Relaxed structures: Fddd Ag2SO4(011) on Im-3 IrP3(110)

2 cells of Ag2SO4(011) on 2 of IrP3(110), with [01-1] along [001]; the film is strained by −1.0% and −1.8% in the plane and +2.7% along its normal. The learned potential PET-MAD placed the film on the substrate, for up to three pairs of terminations. DFT then relaxed up to 6 Å on each side of the interface, with the rest of the substrate held and the rest of the film rigid, and the same atoms of each slab alone.

The interface (40 Ag, 32 Ir, 80 O, 96 P and 20 S atoms), relaxed in r2SCAN+rVV10:
268
Lattice="4.63 6.5479 0 -9.2601 6.5479 0 0 0 56" pbc="T T F"
Ir -5.734 6.607 6.726
Ir 1.211 6.607 6.726
P -2.92 3.401 7.339
P -6.832 8.446 7.265
P 0.113 8.446 7.265
P -5.235 9.949 7.339
P -6.838 4.897 7.657
P 0.107 4.897 7.657
P -1.164 2.177 8.534
P -4.564 6.794 8.542
P 2.382 6.794 8.542
P -3.479 8.725 8.534
P -8.208 5.834 9.195
P -1.263 5.834 9.195
Ir 1.155 1.664 9.252
P -5.569 3.976 9.331
P 1.376 3.976 9.331
Ir -3.417 4.891 9.292
Ir -1.16 8.212 9.252
Ir -5.732 11.438 9.292
P -6.005 7.76 10.149
P 0.941 7.76 10.149
P -2.391 3.036 10.201
P -4.706 9.584 10.201
P -6.896 4.879 10.889
P 0.049 4.879 10.889
P 0.033 1.418 11.318
P -3.629 6.042 11.32
P 3.316 6.042 11.32
P -2.282 7.966 11.318
Ir -1.157 3.274 12.129
Ir -5.788 6.548 12.129
Ir 1.157 6.548 12.129
Ir -3.473 9.822 12.129
P -2.346 5.139 12.918
P -7.942 7.047 12.918
P -0.997 7.047 12.918
P -4.661 11.686 12.918
P -2.346 1.659 13.35
P -4.661 8.207 13.35
P 0.031 3.523 14.138
P -5.627 5.344 14.138
P 1.318 5.344 14.138
P -2.284 10.071 14.138
P -3.633 2.569 14.927
P -5.948 9.117 14.927
P -0.997 0.705 15.002
Ir 1.157 1.637 14.965
Ir -3.473 4.911 14.965
Ir 3.473 4.911 14.965
P -3.312 7.253 15.002
Ir -1.157 8.185 14.965
P -1.318 4.478 15.791
P -6.976 6.298 15.791
P -0.031 6.298 15.791
P -3.633 11.025 15.791
P -2.284 1.615 16.579
P -4.599 8.163 16.579
P 0.997 2.775 17.012
P -4.599 4.683 17.012
P 2.346 4.683 17.012
P -1.318 9.323 17.012
Ir -1.157 3.274 17.8
Ir -5.788 6.548 17.8
Ir 1.157 6.548 17.8
Ir -3.473 9.822 17.8
P -3.312 3.773 18.588
P -6.976 8.412 18.588
P -0.031 8.412 18.588
P -5.627 10.321 18.588
P -6.976 4.933 19.021
P -0.031 4.933 19.021
P -0.997 2.07 19.809
P -4.599 6.797 19.809
P 2.346 6.797 19.809
P -3.312 8.618 19.809
Ir 1.157 1.637 20.635
Ir -3.473 4.911 20.635
Ir 3.473 4.911 20.635
P -8.264 5.843 20.598
P -1.318 5.843 20.598
Ir -1.157 8.185 20.635
P -5.627 3.979 20.673
P 1.318 3.979 20.673
P -2.346 3.025 21.462
P -5.949 7.751 21.462
P 0.997 7.751 21.462
P -4.661 9.572 21.462
P -6.914 4.889 22.25
P 0.031 4.889 22.25
P 0.031 1.409 22.682
P -3.633 6.049 22.682
P 3.312 6.049 22.682
P -2.284 7.957 22.682
Ir -1.161 3.264 23.481
Ir -5.791 6.543 23.456
Ir 1.156 6.54 23.453
Ir -3.473 9.811 23.473
P -2.341 5.144 24.283
P -7.938 7.045 24.287
P -0.996 7.042 24.286
P -4.657 11.696 24.275
P -4.684 8.212 24.708
P 2.261 8.214 24.722
P -5.613 5.288 25.39
P 1.323 5.284 25.382
P 0.024 3.452 25.484
P -2.288 10.01 25.465
P -3.657 2.604 26.304
Ir -3.523 4.933 26.315
Ir 3.429 4.949 26.307
P -5.963 9.164 26.27
P -1.043 0.762 26.424
P -3.38 7.294 26.423
Ir -8.097 8.186 26.358
Ir -1.173 8.184 26.367
P 0.108 6.144 27.063
P -6.81 6.164 27.091
P -3.64 11.026 27.104
P -1.327 4.461 27.154
P -2.312 1.811 27.991
P -4.723 8.329 27.971
P -5.016 4.9 28.209
P 1.911 4.918 28.175
P -1.461 9.425 28.341
P 0.987 2.883 28.391
Ir -3.543 9.941 29.026
Ir -1.14 3.389 29.093
Ag 2.15 6.726 29.805
Ag -6.579 8.521 29.884
Ag -3.659 4.858 30.153
Ag -0.371 8.737 30.236
O -2.679 11.604 30.189
O -0.174 4.844 30.523
O -4.307 9.093 30.883
O -1.493 2.206 31
S -7.611 5.609 31.548
O -4.006 6.752 31.558
O -7.124 7.02 31.582
S 0.69 4.616 31.732
O 1.871 5.531 31.689
O 1.176 3.228 31.785
O -4.432 12.121 31.797
S -3.73 8.152 31.919
O 0.913 8.261 31.887
O -2.283 8.411 32.023
S -2.468 2.511 32.092
O -2.781 3.963 32.072
O -2.234 11.399 32.59
O -0.071 4.978 32.951
Ag 0.487 1.511 33.2
O -4.431 8.48 33.192
Ag -5.641 10.722 33.163
Ag -4.579 5.126 33.301
O -1.901 2.095 33.382
Ag -0.713 7.278 33.394
Ag 1.91 6.407 34.207
Ag -6.231 7.264 34.229
Ag -2.705 9.899 34.395
O -2.49 6.268 34.606
O 4.261 6.427 34.642
O -7.069 9.529 34.636
O -0.358 9.686 34.626
Ag -1.473 4.236 34.66
O 0.026 2.865 35.728
O -4.604 6.139 35.728
O 0.263 7.627 35.719
O -4.367 10.901 35.719
S 1.417 3.365 35.852
S -3.213 6.639 35.852
S 0.256 9.105 35.852
S -4.374 12.379 35.852
O -2.985 3.064 35.985
O 1.415 4.845 35.979
O -7.615 6.338 35.985
O -3.215 8.118 35.979
O -2.58 6.049 37.059
O 4.117 6.208 37.067
O -7.21 9.323 37.059
O -0.514 9.482 37.067
Ag -1.405 1.882 37.367
Ag -6.035 5.156 37.367
Ag -0.202 5.952 37.367
Ag -4.832 9.226 37.367
Ag -3.245 4.178 38.392
Ag 2.579 4.97 38.399
Ag -7.875 7.452 38.392
Ag -2.051 8.243 38.399
O -0.868 4.079 38.7
O 1.687 7.188 38.696
O -5.498 7.353 38.7
O -2.943 10.462 38.696
O -0.232 2.016 39.78
O -4.862 5.29 39.78
O -0.469 7.076 39.79
O -5.099 10.35 39.79
S -0.239 3.494 39.913
S -4.869 6.768 39.913
S 0.922 7.577 39.913
S -3.708 10.851 39.913
O 1.151 4.001 40.047
O -3.479 7.275 40.047
O 0.92 9.056 40.04
O -3.71 12.33 40.04
O -1.008 3.871 41.128
O 1.555 6.987 41.12
O -5.638 7.145 41.128
O -3.075 10.261 41.12
Ag -1.899 6.093 41.428
Ag 3.934 6.889 41.428
Ag -6.529 9.367 41.428
Ag -0.696 10.163 41.428
Ag -2.546 2.633 42.46
Ag 0.89 5.115 42.453
Ag -7.176 5.907 42.46
Ag -3.74 8.389 42.453
O -3.438 4.851 42.757
O 3.267 5.016 42.761
O -8.068 8.125 42.757
O -1.363 8.29 42.761
O -0.727 6.228 43.841
O -5.357 9.501 43.841
O -0.964 1.466 43.851
O -5.593 4.74 43.851
S 0.428 1.966 43.974
S -4.202 5.24 43.974
S -0.733 7.706 43.974
S -5.364 10.98 43.974
O 0.426 3.445 44.101
O -4.204 6.719 44.101
O 0.656 8.212 44.108
O -3.974 11.486 44.108
O -3.573 4.66 45.191
O 3.135 4.817 45.192
O -8.203 7.934 45.191
O -1.495 8.091 45.192
Ag -1.174 4.637 45.552
Ag 2.31 7.076 45.56
Ag -5.804 7.911 45.552
Ag -2.32 10.35 45.56
Ag 1.499 3.666 46.513
Ag -3.131 6.94 46.513
Ag 0.505 9.286 46.511
Ag -4.125 12.56 46.511
O -1.696 2.715 46.861
O 0.678 5.948 46.862
O -6.326 5.989 46.861
O -3.952 9.222 46.862
O -1.485 5.822 47.935
O 3.538 7.188 47.948
O -6.115 9.096 47.935
O -1.092 10.462 47.948
S -1.137 2.115 48.115
S -5.767 5.389 48.115
S -0.082 6.278 48.11
S -4.712 9.552 48.11
O 0.257 2.626 48.292
O -4.373 5.9 48.292
O -0.073 7.763 48.28
O -4.703 11.037 48.28
Ag -3.092 4.249 48.938
Ag 2.58 5.151 48.94
Ag -7.722 7.522 48.938
Ag -2.05 8.425 48.94
O -1.958 2.455 49.285
O 0.508 5.625 49.287
O -6.588 5.729 49.285
O -4.122 8.899 49.287

The strained slab of Fddd Ag2SO4(011) alone (40 Ag, 80 O and 20 S atoms), relaxed in r2SCAN+rVV10:
140
Lattice="4.63 6.5479 0 -9.2601 6.5479 0 0 0 32" pbc="T T F"
O -2.051 2.035 6.649
O -6.68 5.305 6.647
O 0.128 5.394 6.635
O -4.499 8.668 6.636
Ag -1.962 5.837 6.967
Ag 3.706 6.763 6.966
Ag -6.59 9.111 6.963
Ag -0.924 10.034 6.97
O 0.695 3.254 7.644
O -3.936 6.529 7.648
O 0.378 8.408 7.667
O -4.253 11.682 7.662
S -2.851 2.352 7.842
S 0.711 4.739 7.816
S -7.483 5.626 7.838
S -3.92 8.014 7.819
O 2.113 5.197 7.997
O -7.501 7.097 8.045
O -2.519 8.472 8.005
O -2.868 3.823 8.054
O -2.281 1.71 9.069
O -6.915 4.987 9.068
O -0.057 5.073 9.059
O -4.692 8.348 9.059
Ag 0.136 1.726 9.403
Ag -4.498 5 9.405
Ag -0.88 7.35 9.405
Ag -5.511 10.627 9.403
Ag -1.646 3.923 10.389
Ag 1.812 6.364 10.377
Ag -6.279 7.196 10.388
Ag -2.818 9.64 10.378
O -2.5 6.18 10.719
O 4.224 6.344 10.726
O -7.13 9.454 10.719
O -0.407 9.618 10.726
O -0.013 2.793 11.821
O -4.643 6.067 11.821
O 0.224 7.555 11.811
O -4.406 10.829 11.811
S 1.378 3.294 11.944
S -3.252 6.568 11.944
S 0.217 9.033 11.944
S -4.413 12.307 11.944
O -3.023 2.992 12.078
O 1.376 4.773 12.071
O -7.653 6.266 12.078
O -3.254 8.047 12.071
O -2.619 5.978 13.152
O 4.078 6.136 13.159
O -7.249 9.252 13.152
O -0.552 9.41 13.159
Ag -1.443 1.81 13.46
Ag -6.073 5.085 13.46
Ag -0.241 5.88 13.46
Ag -4.871 9.154 13.46
Ag -3.284 4.106 14.484
Ag 2.54 4.898 14.492
Ag -7.914 7.38 14.484
Ag -2.09 8.172 14.492
O -0.907 4.007 14.792
O 1.648 7.116 14.789
O -5.537 7.281 14.792
O -2.982 10.39 14.789
O -0.271 1.945 15.872
O -4.901 5.218 15.872
O -0.508 7.005 15.882
O -5.138 10.279 15.882
S -0.278 3.423 16.005
S -4.908 6.697 16.005
S 0.884 7.505 16.006
S -3.746 10.779 16.006
O 1.112 3.929 16.139
O -3.518 7.203 16.139
O 0.882 8.984 16.133
O -3.749 12.258 16.133
O -1.047 3.8 17.22
O 1.516 6.915 17.213
O -5.677 7.074 17.22
O -3.114 10.189 17.213
Ag -1.938 6.022 17.521
Ag 3.895 6.817 17.521
Ag -6.568 9.296 17.521
Ag -0.735 10.091 17.521
Ag 0.851 5.044 18.545
Ag -3.779 8.318 18.545
Ag -2.584 2.561 18.553
Ag -7.214 5.835 18.553
O -3.477 4.78 18.85
O -8.107 8.054 18.85
O 3.229 4.944 18.854
O -1.402 8.218 18.854
O -1.002 1.394 19.943
O -5.632 4.668 19.943
O -0.766 6.156 19.933
O -5.396 9.43 19.933
S 0.389 1.895 20.067
S -4.241 5.169 20.067
S -0.772 7.634 20.066
S -5.402 10.908 20.066
O 0.387 3.374 20.194
O -4.243 6.648 20.194
O 0.617 8.141 20.2
O -4.013 11.415 20.2
O -3.612 4.588 21.283
O 3.096 4.745 21.284
O -8.242 7.862 21.283
O -1.534 8.019 21.284
Ag -1.213 4.566 21.644
Ag -5.843 7.839 21.644
Ag 2.272 7.005 21.652
Ag -2.358 10.279 21.652
Ag 1.46 3.595 22.605
Ag -3.17 6.869 22.605
Ag 0.466 9.214 22.603
Ag -4.164 12.488 22.603
O -1.735 2.643 22.954
O -6.365 5.917 22.954
O 0.639 5.876 22.954
O -3.991 9.15 22.954
O -1.524 5.751 24.027
O 3.499 7.117 24.04
O -6.154 9.025 24.027
O -1.131 10.39 24.04
S -1.176 2.043 24.207
S -5.806 5.317 24.207
S -0.121 6.207 24.202
S -4.751 9.48 24.202
O 0.218 2.554 24.384
O -4.412 5.828 24.384
O -0.112 7.691 24.372
O -4.742 10.965 24.372
Ag -3.13 4.177 25.03
Ag 2.541 5.08 25.032
Ag -7.761 7.451 25.03
Ag -2.089 8.354 25.032
O -1.997 2.384 25.378
O 0.469 5.553 25.379
O -6.627 5.658 25.378
O -4.161 8.827 25.379
